Relaxed surfaces of Fe4CoGa2 (R-3m)

Miller indices refer to the conventional cell with roughly a = 4.1 Å, c = 17.7 Å. A slab's termination, or an adsorbate's site, needn't be the most stable one. Unless it was free, the lattice is the bulk crystal's, which may come from another functional.

A (0001) slab with N added as an adsorbate (Co8Fe32Ga16N, net moment 83.1 μB), relaxed in RPBE with the first 42 atoms held:
57
Lattice="4.1224 7.1401 0 -4.1224 7.1401 0 0 0 26.0052" pbc="T T F"
Co 0 0.04 6.191
Co 0 7.181 6.191
Ga -2.061 5.804 6.578
Ga 2.061 5.804 6.578
Ga 0 2.484 6.702
Ga 0 9.624 6.702
Fe -2.061 8.271 7.468
Fe 2.061 8.271 7.468
Fe 0 4.832 7.606
Fe 0 11.972 7.606
Fe -2.061 10.703 8.139
Fe 2.061 10.703 8.139
Fe 0 0.02 8.416
Fe 0 7.16 8.416
Fe 0 2.405 9.276
Fe -2.061 5.936 9.295
Fe 2.061 5.936 9.295
Fe 0 9.545 9.276
Fe -2.061 8.314 9.92
Fe 2.061 8.314 9.92
Fe 0 4.774 9.994
Fe 0 11.914 9.994
Ga -2.061 10.702 10.765
Ga 2.061 10.702 10.765
Ga 0 0.006 10.911
Ga 0 7.146 10.911
Co 0 2.415 11.743
Co 0 9.555 11.743
Co -2.061 5.915 11.762
Co 2.061 5.915 11.762
Ga -2.061 8.324 12.594
Ga 2.061 8.324 12.594
Ga 0 4.769 12.741
Ga 0 11.909 12.741
Fe -2.061 10.696 13.511
Fe 2.061 10.696 13.511
Fe 0 0.017 13.585
Fe 0 7.157 13.585
Fe 0 2.395 14.21
Fe -2.061 5.925 14.23
Fe 2.061 5.925 14.23
Fe 0 9.535 14.21
Fe -2.061 8.315 15.061
Fe 2.061 8.278 15.068
Fe -0.006 4.768 15.345
Fe 0.006 11.909 15.344
Fe 2.061 10.614 15.918
Fe 0.027 0.069 16.049
Fe -0.028 7.209 16.049
Fe -2.061 10.706 15.961
Ga -2.062 5.76 16.815
Ga 2.061 5.938 16.777
Ga -0.011 2.555 16.986
Ga 0.013 9.697 16.988
Co -2.061 8.155 17.302
Co 2.061 8.354 17.28
N -2.056 9.936 17.643

A (0001) slab with N added as an adsorbate (Co8Fe32Ga16N, net moment 82.6 μB), relaxed in RPBE with the first 42 atoms held:
57
Lattice="4.1224 7.1401 0 -4.1224 7.1401 0 0 0 26.0052" pbc="T T F"
Co 0 0.04 6.191
Co 0 7.181 6.191
Ga -2.061 5.804 6.578
Ga 2.061 5.804 6.578
Ga 0 2.484 6.702
Ga 0 9.624 6.702
Fe -2.061 8.271 7.468
Fe 2.061 8.271 7.468
Fe 0 4.832 7.606
Fe 0 11.972 7.606
Fe -2.061 10.703 8.139
Fe 2.061 10.703 8.139
Fe 0 0.02 8.416
Fe 0 7.16 8.416
Fe 0 2.405 9.276
Fe -2.061 5.936 9.295
Fe 2.061 5.936 9.295
Fe 0 9.545 9.276
Fe -2.061 8.314 9.92
Fe 2.061 8.314 9.92
Fe 0 4.774 9.994
Fe 0 11.914 9.994
Ga -2.061 10.702 10.765
Ga 2.061 10.702 10.765
Ga 0 0.006 10.911
Ga 0 7.146 10.911
Co 0 2.415 11.743
Co 0 9.555 11.743
Co -2.061 5.915 11.762
Co 2.061 5.915 11.762
Ga -2.061 8.324 12.594
Ga 2.061 8.324 12.594
Ga 0 4.769 12.741
Ga 0 11.909 12.741
Fe -2.061 10.696 13.511
Fe 2.061 10.696 13.511
Fe 0 0.017 13.585
Fe 0 7.157 13.585
Fe 0 2.395 14.21
Fe -2.061 5.925 14.23
Fe 2.061 5.925 14.23
Fe 0 9.535 14.21
Fe -2.024 8.303 15.112
Fe 2.026 8.303 15.114
Fe 0.001 4.804 15.329
Fe 0 11.932 15.36
Fe -2.022 10.672 15.888
Fe 2.023 10.669 15.886
Fe 0.002 0.112 16.034
Fe -0.002 7.203 15.996
Ga -2.025 5.899 16.754
Ga 2.024 5.903 16.754
Ga 0 9.546 16.904
Ga 0.001 2.998 17.054
Co -2.308 8.387 17.373
Co 2.313 8.383 17.373
N 0.002 1.068 17.721
